Relaxed structures from a DFT study of N at the asymmetric 52.2° grain boundary (3 -4 0)/(2 -11 10) (Σ75) in fcc Cu

They can include metastable forms and reference structures, such as a clean host or a free molecule. Learned potentials proposed many of the starting structures, and made any amorphous part.

A form of the boundary (251 Cu and 8 N atoms), relaxed in r2SCAN:
259
Lattice="9.1162 0 -0.0005 2.1037 10.5187 0.0003 3.7716 1.0466 30.9805" pbc="T T T"
Cu 0 0 0
Cu 1.414 7.025 0.004
Cu 6.659 0.486 0.37
Cu 7.358 3.986 0.363
Cu 8.073 7.517 0.354
Cu 4.199 0.97 0.718
Cu 4.902 4.485 0.693
Cu 5.618 8.01 0.729
Cu 1.735 1.46 1.065
Cu 2.457 4.983 1.07
Cu 3.162 8.498 1.07
Cu 8.406 1.943 1.449
Cu 9.122 5.477 1.416
Cu 9.821 8.987 1.444
Cu 5.952 2.433 1.771
Cu 6.667 5.971 1.771
Cu 7.364 9.472 1.803
Cu 3.49 2.927 2.123
Cu 4.214 6.471 2.135
Cu 4.905 9.958 2.154
Cu 1.047 3.438 2.483
Cu 1.761 6.959 2.505
Cu 2.445 10.433 2.533
Cu 7.719 3.918 2.848
Cu 8.414 7.453 2.845
Cu 7.011 0.4 2.909
Cu 5.245 4.41 3.132
Cu 4.553 0.897 3.235
Cu 5.964 7.944 3.245
Cu 2.08 1.384 3.571
Cu 2.807 4.932 3.568
Cu 3.496 8.42 3.605
Cu 9.462 5.428 3.905
Cu 8.765 1.888 3.95
Cu 10.142 8.887 3.964
Cu 6.99 5.89 4.223
Cu 6.329 2.37 4.266
Cu 7.701 9.393 4.36
Cu 3.83 2.898 4.58
Cu 4.552 6.389 4.644
Cu 5.248 9.873 4.688
Cu 1.395 3.422 4.951
Cu 2.072 6.869 5.03
Cu 2.803 10.359 5.062
Cu 8.11 3.904 5.347
Cu 8.655 7.307 5.361
Cu 7.302 0.345 5.49
Cu 5.553 4.327 5.522
Cu 4.928 0.909 5.718
Cu 6.271 7.816 5.774
Cu 2.447 1.434 6.023
Cu 3.185 4.871 6.114
Cu 3.813 8.283 6.077
Cu 9.143 1.912 6.48
Cu 9.81 5.41 6.464
Cu 10.247 8.708 6.509
Cu 7.116 5.66 6.711
Cu 6.765 2.467 6.761
N 10.942 10.544 6.782
Cu 7.874 9.233 6.959
N 3.809 1.112 7.29
Cu 4.771 6.311 7.33
Cu 1.691 3.391 7.359
Cu 5.373 9.869 7.524
Cu 2.279 6.912 7.676
Cu 5.16 3.938 7.805
Cu 8.628 7.06 7.855
Cu 8.521 3.98 8.01
N 4.52 8.233 7.965
Cu 2.891 9.536 8.063
Cu 5.429 0.84 8.173
Cu 7.892 0.423 8.358
Cu 6.403 7.793 8.626
Cu 3.43 2.337 8.72
Cu 3.09 4.848 8.662
Cu 6.695 5.326 9.071
Cu 9.98 8.414 9.205
Cu 6.864 2.731 9.264
Cu 10.037 5.75 9.372
N 6.621 0.659 9.701
Cu 1.721 0.831 9.675
Cu 10.433 3.321 9.7
Cu 4.302 8.832 9.834
Cu 4.577 6.354 9.925
Cu 7.751 9.427 10.024
Cu 4.837 3.92 10.215
Cu 8.084 6.95 10.321
Cu 5.047 1.486 10.464
Cu 8.353 4.349 10.574
Cu 8.757 1.87 10.674
Cu 11.274 9.877 10.672
Cu 11.539 7.344 10.755
Cu 2.725 4.916 11.081
Cu 3.027 2.42 11.233
Cu 6.031 7.929 11.276
Cu 5.55 10.402 11.284
Cu 6.311 5.441 11.534
Cu 7.017 0.418 11.674
Cu 9.468 8.435 11.733
Cu 6.625 2.96 11.76
Cu 9.756 5.927 11.931
Cu 10.458 0.908 12.209
Cu 10.079 3.43 12.175
Cu 3.832 8.903 12.259
Cu 4.185 6.447 12.395
Cu 4.499 3.945 12.66
Cu 7.362 9.477 12.712
Cu 4.833 1.457 12.824
Cu 7.71 6.975 12.879
Cu 8.026 4.478 13.114
Cu 8.368 1.949 13.208
Cu 10.826 9.964 13.206
Cu 11.183 7.459 13.32
Cu 11.513 4.968 13.552
Cu 2.723 2.477 13.722
Cu 5.598 7.99 13.799
Cu 5.205 10.484 13.765
Cu 5.915 5.499 14.011
Cu 6.628 0.489 14.218
Cu 6.271 2.998 14.215
Cu 9.089 8.503 14.275
Cu 9.437 6.005 14.467
Cu 10.118 0.991 14.718
Cu 9.755 3.501 14.679
Cu 12.584 9.011 14.757
Cu 3.816 6.518 14.91
Cu 4.152 4.019 15.138
Cu 6.979 9.543 15.245
Cu 4.508 1.525 15.261
Cu 7.333 7.027 15.378
Cu 7.657 4.54 15.603
Cu 8.011 2.024 15.735
Cu 10.482 10.041 15.719
Cu 10.838 7.548 15.842
Cu 11.174 5.049 16.07
Cu 2.406 2.555 16.223
Cu 5.235 8.065 16.301
Cu 4.872 10.575 16.263
Cu 5.553 5.562 16.514
Cu 5.901 3.063 16.706
Cu 8.719 8.569 16.765
Cu 8.362 11.078 16.762
Cu 9.075 6.068 16.969
Cu 9.784 1.083 17.215
Cu 9.392 3.576 17.182
Cu 12.267 9.09 17.258
Cu 3.477 6.598 17.428
Cu 3.807 4.108 17.661
Cu 4.164 1.603 17.775
Cu 6.622 9.618 17.773
Cu 6.964 7.088 17.867
Cu 7.28 4.591 18.101
Cu 10.157 10.109 18.156
Cu 7.628 2.089 18.269
Cu 10.491 7.622 18.32
Cu 10.805 5.12 18.586
Cu 11.158 2.663 18.721
Cu 4.911 8.137 18.805
Cu 4.532 10.658 18.771
Cu 5.234 5.64 19.05
Cu 5.522 3.132 19.247
Cu 8.364 8.606 19.221
Cu 7.973 11.149 19.306
Cu 8.679 6.126 19.446
Cu 9.44 1.165 19.696
Cu 8.959 3.637 19.705
Cu 11.963 9.147 19.747
Cu 12.265 6.651 19.9
Cu 3.451 4.222 20.226
Cu 3.716 1.689 20.309
Cu 6.233 9.697 20.306
Cu 6.637 7.217 20.407
Cu 9.942 10.08 20.516
Cu 6.906 4.616 20.66
Cu 10.153 7.647 20.765
Cu 7.239 2.14 20.957
Cu 10.688 2.734 21.146
Cu 10.413 5.213 21.055
Cu 4.557 8.246 21.281
Cu 13.269 10.735 21.306
N 8.369 10.908 21.279
Cu 4.953 5.817 21.609
Cu 8.126 8.835 21.717
Cu 5.01 3.153 21.776
Cu 8.295 6.24 21.91
Cu 11.9 6.719 22.319
Cu 11.56 9.23 22.26
Cu 8.587 3.774 22.355
Cu 7.098 11.144 22.623
Cu 9.561 10.726 22.808
Cu 12.099 2.031 22.918
N 10.47 3.333 23.016
Cu 6.469 7.586 22.971
Cu 6.362 4.507 23.126
Cu 9.83 7.629 23.176
Cu 12.711 4.655 23.305
Cu 9.617 1.697 23.456
Cu 13.299 8.176 23.622
Cu 10.219 5.255 23.651
N 11.181 10.454 23.69
Cu 7.115 2.333 24.022
N 4.048 1.023 24.199
Cu 8.225 9.1 24.22
Cu 7.874 5.906 24.269
Cu 4.743 2.858 24.471
Cu 5.18 6.157 24.516
Cu 5.847 9.655 24.501
Cu 11.177 3.284 24.904
Cu 11.805 6.696 24.866
Cu 12.543 10.132 24.957
Cu 8.719 3.75 25.207
Cu 10.062 10.658 25.263
Cu 9.437 7.24 25.459
Cu 7.688 11.222 25.491
Cu 6.335 4.259 25.619
Cu 6.88 7.663 25.634
Cu 12.187 1.207 25.918
Cu 12.918 4.698 25.95
Cu 13.595 8.145 26.029
Cu 9.742 1.694 26.293
Cu 10.438 5.178 26.336
Cu 11.16 8.668 26.401
Cu 7.289 2.174 26.62
Cu 8.661 9.196 26.715
Cu 8 5.676 26.758
Cu 4.848 2.679 27.016
Cu 6.225 9.678 27.03
Cu 5.528 6.138 27.076
Cu 11.494 3.147 27.376
Cu 12.183 6.634 27.413
Cu 12.91 10.183 27.41
Cu 9.026 3.623 27.736
Cu 10.436 10.669 27.746
Cu 9.745 7.156 27.849
Cu 6.576 4.114 28.135
Cu 7.271 7.648 28.132
Cu 7.979 11.166 28.072
Cu 12.545 1.134 28.448
Cu 13.229 4.608 28.476
Cu 13.943 8.129 28.498
Cu 10.085 1.609 28.827
Cu 10.776 5.096 28.845
Cu 11.5 8.64 28.857
Cu 7.626 2.094 29.178
Cu 8.323 5.595 29.209
Cu 9.038 9.133 29.209
Cu 5.169 2.58 29.537
Cu 6.584 9.623 29.531
Cu 5.868 6.089 29.564
Cu 11.828 3.069 29.91
Cu 12.533 6.583 29.911
Cu 13.255 10.107 29.915
Cu 9.372 3.556 30.252
Cu 10.088 7.082 30.288
Cu 10.791 10.597 30.263
Cu 6.917 4.05 30.627
Cu 7.632 7.58 30.618
Cu 8.331 11.08 30.611
Cu 13.576 4.542 30.977

The guest in the perfect crystal (144 Cu and 1 N atoms), relaxed in r2SCAN:
145
Lattice="13.1378 0 0 0.2433 13.1355 0 6.0823 -6.6827 9.5367" pbc="T T T"
Cu 0.284 13.01 0.01
Cu 8.52 11.752 0.139
Cu 10.933 12.408 0.072
Cu 6.099 11.073 0.199
Cu 1.227 9.713 0.332
Cu 3.669 10.392 0.266
Cu 11.928 9.009 0.402
Cu 7.063 7.654 0.533
Cu 9.498 8.328 0.472
Cu 4.631 6.978 0.597
Cu 12.911 5.634 0.745
Cu 2.206 6.302 0.67
Cu 10.455 4.937 0.811
Cu 5.608 3.55 0.928
Cu 8.03 4.237 0.866
Cu 3.199 2.871 1
Cu 0.826 2.211 1.147
Cu 8.987 0.797 1.197
Cu 11.359 1.474 1.221
Cu 4.156 -0.574 1.33
Cu 6.578 0.115 1.26
Cu 1.973 11.867 1.405
Cu 10.224 10.496 1.533
Cu 12.656 11.171 1.474
Cu 7.796 9.821 1.592
Cu 2.928 8.473 1.721
Cu 5.364 9.147 1.657
Cu 13.635 7.792 1.799
Cu 8.762 6.41 1.928
Cu 11.196 7.098 1.872
Cu 6.332 5.724 1.987
Cu 1.481 4.379 2.141
Cu 3.906 5.046 2.051
Cu 12.171 3.695 2.223
Cu 7.302 2.299 2.316
Cu 9.721 2.997 2.268
Cu 4.884 1.608 2.383
Cu 2.465 0.916 2.469
Cu 10.705 -0.468 2.603
Cu 13.156 0.221 2.557
Cu 5.854 -1.817 2.712
Cu 8.281 -1.138 2.65
Cu 3.665 10.635 2.785
Cu 11.929 9.261 2.931
Cu 14.365 9.952 2.86
Cu 7.063 7.896 3.044
Cu 9.492 8.579 2.995
Cu 4.628 7.217 3.107
Cu 2.203 6.542 3.19
Cu 10.466 5.163 3.322
Cu 12.904 5.857 3.26
Cu 5.6 3.785 3.437
Cu 8.029 4.475 3.38
Cu 3.172 3.101 3.508
Cu 13.885 2.422 3.609
Cu 9.017 1.049 3.703
Cu 11.443 1.737 3.674
Cu 4.157 -0.325 3.843
Cu 6.588 0.362 3.766
Cu 14.857 -1.013 3.916
Cu 12.413 -1.7 3.987
Cu 9.979 -2.384 4.053
Cu 7.795 10.077 4.103
Cu 2.928 8.712 4.237
Cu 5.364 9.393 4.167
Cu 13.635 8.023 4.321
Cu 8.769 6.643 4.437
Cu 11.199 7.335 4.388
Cu 6.331 5.957 4.495
Cu 3.9 5.272 4.56
Cu 12.181 3.917 4.717
Cu 14.612 4.602 4.652
Cu 7.313 2.539 4.824
Cu 9.742 3.231 4.775
Cu 4.877 1.85 4.891
Cu 13.148 0.481 5.045
Cu 15.584 1.162 4.975
Cu 10.717 -0.203 5.109
Cu 5.855 -1.562 5.225
Cu 8.289 -0.877 5.159
Cu 3.412 -2.249 5.296
Cu 11.681 -3.624 5.445
Cu 14.112 -2.937 5.369
Cu 7.069 8.137 5.538
Cu 9.494 8.825 5.509
Cu 4.627 7.452 5.603
Cu 15.34 6.773 5.704
Cu 10.483 5.398 5.833
Cu 12.912 6.089 5.775
Cu 8.046 4.711 5.89
Cu 16.309 3.332 6.022
Cu 5.608 4.016 5.952
Cu 13.883 2.657 6.105
Cu 9.019 1.294 6.217
Cu 11.449 1.978 6.168
Cu 6.582 0.613 6.281
Cu 14.846 -0.761 6.427
Cu 4.147 -0.078 6.352
Cu 12.415 -1.444 6.5
Cu 7.564 -2.793 6.609
Cu 9.988 -2.123 6.561
Cu 15.803 -4.178 6.743
Cu 5.113 -3.482 6.656
Cu 13.628 8.266 6.829
Cu 8.79 6.876 6.945
Cu 11.209 7.575 6.896
Cu 6.341 6.179 6.989
Cu 17.031 5.495 7.071
Cu 12.18 4.149 7.225
Cu 14.605 4.828 7.161
Cu 7.315 2.776 7.341
Cu 9.749 3.464 7.284
Cu 4.876 2.082 7.413
Cu 15.583 1.401 7.492
Cu 10.716 0.053 7.621
Cu 13.148 0.727 7.555
Cu 5.855 -1.297 7.738
Cu 8.287 -0.623 7.679
Cu 16.539 -1.993 7.807
Cu 14.112 -2.688 7.882
Cu 6.908 -4.735 7.991
Cu 9.281 -4.058 8.015
Cu 11.69 -3.376 7.952
Cu 17.442 -5.472 8.065
Cu 15.313 7.003 8.212
Cu 10.481 5.637 8.346
Cu 12.903 6.324 8.284
Cu 8.056 4.937 8.401
Cu 16.306 3.572 8.542
Cu 5.601 4.239 8.467
Cu 13.881 2.896 8.615
Cu 9.014 1.546 8.74
Cu 11.449 2.22 8.679
Cu 6.584 0.865 8.81
Cu 14.842 -0.518 8.946
Cu 17.284 0.161 8.88
Cu 12.413 -1.199 9.013
Cu 7.579 -2.534 9.14
Cu 9.992 -1.878 9.073
Cu 18.227 -3.136 9.202
Cu 13.382 -4.63 9.34
Cu 15.785 -3.929 9.272
Cu 10.968 -5.314 9.408
N 18.744 -4.972 9.375
Cu 8.565 -6.016 9.477

The guest in the perfect crystal (144 Cu and 1 N atoms), relaxed in r2SCAN:
145
Lattice="13.1378 0 0 0.2433 13.1355 0 6.0823 -6.6827 9.5367" pbc="T T T"
Cu 13.379 13.125 0.002
Cu 8.521 11.772 0.134
Cu 10.952 12.447 0.07
Cu 6.082 11.098 0.202
Cu 1.216 9.708 0.336
Cu 3.649 10.403 0.269
Cu 11.921 9.028 0.407
Cu 7.069 7.693 0.532
Cu 9.485 8.358 0.46
Cu 4.655 7.056 0.624
Cu 2.18 6.33 0.685
Cu 10.434 4.922 0.793
Cu 12.835 5.641 0.753
Cu 5.621 3.55 0.947
Cu 8.026 4.233 0.859
Cu 11.429 1.482 1.125
Cu 13.842 2.153 1.079
Cu 9.007 0.803 1.193
Cu 3.195 2.742 1.22
Cu 4.135 -0.566 1.337
Cu 6.58 0.119 1.265
Cu 1.939 11.874 1.401
Cu 10.219 10.523 1.528
Cu 12.649 11.196 1.462
Cu 7.784 9.854 1.591
Cu 2.919 8.483 1.738
Cu 5.358 9.185 1.672
Cu 13.615 7.789 1.802
Cu 8.746 6.413 1.909
Cu 11.169 7.106 1.856
Cu 6.325 5.737 1.986
Cu 3.903 5.064 2.091
Cu 9.732 2.98 2.242
Cu 12.16 3.669 2.175
Cu 14.582 4.363 2.153
Cu 7.306 2.293 2.319
Cu 4.904 1.573 2.438
Cu 13.135 0.229 2.525
Cu 2.422 0.87 2.508
Cu 10.708 -0.443 2.584
Cu 5.841 -1.797 2.727
Cu 8.278 -1.121 2.651
Cu 3.644 10.648 2.796
Cu 11.915 9.271 2.923
Cu 14.348 9.953 2.861
Cu 7.051 7.912 3.047
Cu 9.478 8.586 2.956
Cu 4.624 7.234 3.126
Cu 12.896 5.851 3.243
Cu 15.328 6.541 3.19
Cu 10.461 5.153 3.292
Cu 8.025 4.467 3.365
Cu 5.596 3.785 3.451
Cu 11.438 1.736 3.632
Cu 13.873 2.415 3.578
Cu 3.173 3.097 3.589
Cu 9.007 1.052 3.703
Cu 6.585 0.355 3.792
Cu 14.83 -1.024 3.935
Cu 4.138 -0.336 3.87
Cu 9.973 -2.371 4.036
Cu 12.403 -1.692 3.984
Cu 7.781 10.085 4.102
Cu 5.35 9.402 4.184
Cu 11.197 7.32 4.348
Cu 13.623 8.024 4.316
Cu 16.055 8.715 4.253
Cu 8.756 6.63 4.405
Cu 6.327 5.965 4.502
Cu 14.611 4.602 4.641
Cu 3.898 5.292 4.585
Cu 12.175 3.914 4.681
Cu 7.297 2.531 4.829
Cu 9.732 3.222 4.75
Cu 4.872 1.846 4.929
Cu 13.135 0.493 5.035
Cu 15.563 1.166 4.993
Cu 10.707 -0.185 5.094
Cu 5.838 -1.564 5.242
Cu 8.278 -0.881 5.17
Cu 16.539 -2.253 5.316
Cu 11.676 -3.629 5.434
Cu 14.104 -2.943 5.382
Cu 9.493 8.802 5.416
Cu 4.629 7.464 5.635
Cu 7.061 8.136 5.558
Cu 12.918 6.073 5.745
Cu 15.336 6.782 5.703
Cu 10.469 5.377 5.799
Cu 8.021 4.686 5.874
Cu 5.594 4.027 5.962
Cu 11.445 2.009 6.138
Cu 13.873 2.68 6.088
Cu 16.306 3.354 6.056
Cu 9.003 1.303 6.215
Cu 6.567 0.609 6.298
Cu 14.828 -0.759 6.435
Cu 17.255 -0.068 6.366
Cu 9.988 -2.119 6.532
Cu 12.406 -1.434 6.497
Cu 7.53 -2.817 6.599
Cu 5.106 -3.498 6.696
Cu 15.816 -4.186 6.766
Cu 11.24 7.521 6.839
Cu 13.635 8.257 6.829
Cu 8.746 6.815 6.901
Cu 6.324 6.194 7.017
Cu 17.037 5.527 7.093
Cu 12.171 4.169 7.21
Cu 14.607 4.848 7.155
Cu 9.732 3.472 7.278
Cu 18.005 2.1 7.43
Cu 7.298 2.777 7.353
Cu 13.153 0.765 7.544
Cu 15.569 1.43 7.49
Cu 10.737 0.121 7.582
Cu 5.785 -1.294 7.73
Cu 8.265 -0.604 7.673
Cu 9.288 -4.256 7.803
Cu 16.519 -2.006 7.816
Cu 11.705 -3.382 7.936
Cu 14.11 -2.694 7.888
Cu 17.514 -5.442 8.148
Cu 6.789 -4.776 8.066
Cu 15.335 7.014 8.218
Cu 10.462 5.64 8.334
Cu 12.907 6.327 8.278
Cu 8.024 4.943 8.408
Cu 18.734 4.27 8.48
Cu 13.873 2.931 8.608
Cu 16.305 3.599 8.556
Cu 9.01 1.549 8.745
Cu 11.448 2.262 8.672
Cu 6.564 0.855 8.817
Cu 14.851 -0.498 8.939
Cu 17.257 0.185 8.878
Cu 12.473 -1.156 9.006
Cu 7.312 -2.493 9.146
Cu 10.138 -1.663 9.063
Cu 18.176 -3.266 9.207
N 9.029 -3.094 9.167
Cu 13.377 -4.633 9.343
Cu 15.794 -3.951 9.274
Cu 10.967 -5.346 9.411
Cu 8.508 -6.044 9.476

The guest in the perfect crystal (143 Cu and 1 N atoms), relaxed in r2SCAN:
144
Lattice="13.1378 0 0 0.2433 13.1355 0 6.0823 -6.6827 9.5367" pbc="T T T"
Cu 8.513 11.764 0.129
Cu 10.968 12.456 0.064
Cu 6.082 11.075 0.19
Cu 1.204 9.682 0.316
Cu 3.652 10.376 0.25
Cu 11.918 9.023 0.387
Cu 7.053 7.659 0.525
Cu 9.489 8.343 0.455
Cu 4.618 6.975 0.591
Cu 12.885 5.596 0.72
Cu 2.186 6.293 0.654
Cu 10.446 4.921 0.785
Cu 5.591 3.549 0.921
Cu 8.018 4.233 0.857
Cu 13.818 2.257 1.026
Cu 3.171 2.886 0.98
N 1.105 0.421 1.113
Cu 11.4 1.498 1.111
Cu 8.996 0.803 1.187
Cu 4.156 -0.578 1.318
Cu 6.569 0.122 1.255
Cu 12.628 11.177 1.449
Cu 1.944 11.786 1.37
Cu 10.215 10.519 1.517
Cu 7.786 9.831 1.581
Cu 2.914 8.461 1.717
Cu 5.353 9.144 1.651
Cu 11.185 7.088 1.849
Cu 13.615 7.761 1.782
Cu 8.749 6.41 1.909
Cu 6.317 5.726 1.981
Cu 14.59 4.372 2.115
Cu 3.887 5.044 2.051
Cu 9.715 2.99 2.248
Cu 12.143 3.681 2.18
Cu 7.29 2.301 2.313
Cu 4.865 1.617 2.382
Cu 2.451 0.937 2.466
Cu 8.257 -1.131 2.647
Cu 10.674 -0.448 2.576
Cu 13.046 0.224 2.558
Cu 5.832 -1.819 2.714
Cu 14.343 9.928 2.85
Cu 3.649 10.623 2.782
Cu 11.911 9.253 2.914
Cu 7.049 7.899 3.044
Cu 9.482 8.58 2.969
Cu 4.615 7.217 3.112
Cu 12.882 5.845 3.246
Cu 15.32 6.536 3.177
Cu 10.45 5.161 3.302
Cu 5.588 3.796 3.441
Cu 8.016 4.479 3.374
Cu 3.157 3.112 3.509
Cu 11.406 1.742 3.641
Cu 13.852 2.436 3.587
Cu 8.981 1.053 3.702
Cu 4.134 -0.321 3.841
Cu 6.559 0.364 3.769
Cu 14.835 -1.024 3.923
Cu 9.964 -2.383 4.034
Cu 12.388 -1.707 3.976
Cu 7.776 10.07 4.097
Cu 16.054 8.7 4.246
Cu 5.348 9.383 4.174
Cu 13.618 8.014 4.307
Cu 8.752 6.649 4.422
Cu 11.18 7.331 4.372
Cu 6.315 5.968 4.499
Cu 14.588 4.601 4.631
Cu 3.885 5.285 4.572
Cu 12.151 3.909 4.695
Cu 7.282 2.546 4.829
Cu 9.714 3.228 4.762
Cu 4.856 1.862 4.897
Cu 13.123 0.487 5.04
Cu 15.566 1.174 4.967
Cu 10.696 -0.199 5.089
Cu 5.837 -1.57 5.227
Cu 8.268 -0.883 5.152
Cu 3.405 -2.257 5.295
Cu 11.671 -3.63 5.432
Cu 14.102 -2.945 5.364
Cu 9.483 8.828 5.483
Cu 4.622 7.454 5.639
Cu 7.051 8.137 5.561
Cu 15.323 6.769 5.698
Cu 10.458 5.396 5.815
Cu 12.887 6.084 5.762
Cu 8.016 4.719 5.89
Cu 16.296 3.355 6.027
Cu 5.587 4.038 5.964
Cu 13.864 2.665 6.089
Cu 8.994 1.295 6.213
Cu 11.426 1.98 6.153
Cu 6.561 0.611 6.278
Cu 14.832 -0.758 6.418
Cu 17.268 -0.077 6.352
Cu 9.974 -2.13 6.543
Cu 12.403 -1.45 6.488
Cu 7.542 -2.811 6.608
Cu 5.1 -3.504 6.686
Cu 15.805 -4.187 6.753
Cu 13.621 8.26 6.826
Cu 8.754 6.888 6.923
Cu 11.186 7.576 6.885
Cu 6.322 6.211 7.038
Cu 14.6 4.841 7.15
Cu 17.039 5.53 7.099
Cu 12.167 4.151 7.21
Cu 7.293 2.782 7.348
Cu 9.732 3.464 7.274
Cu 4.86 2.096 7.409
Cu 13.134 0.733 7.547
Cu 15.572 1.42 7.48
Cu 10.704 0.044 7.603
Cu 5.831 -1.323 7.732
Cu 8.266 -0.639 7.665
Cu 16.533 -2.003 7.804
Cu 11.676 -3.376 7.943
Cu 14.106 -2.693 7.881
Cu 6.798 -4.743 8.048
Cu 9.247 -4.053 7.992
Cu 17.528 -5.444 8.155
Cu 15.336 7.014 8.214
Cu 10.472 5.635 8.326
Cu 12.902 6.327 8.276
Cu 8.022 4.944 8.383
Cu 16.308 3.6 8.543
Cu 5.601 4.29 8.482
Cu 13.872 2.909 8.604
Cu 9.002 1.526 8.728
Cu 11.435 2.218 8.668
Cu 6.565 0.837 8.797
Cu 14.834 -0.514 8.931
Cu 17.271 0.164 8.871
Cu 12.404 -1.198 9.002
Cu 7.536 -2.556 9.12
Cu 9.971 -1.879 9.061
Cu 18.226 -3.247 9.185
Cu 13.383 -4.628 9.333
Cu 15.811 -3.941 9.263
Cu 8.555 -5.996 9.376
Cu 10.959 -5.312 9.394
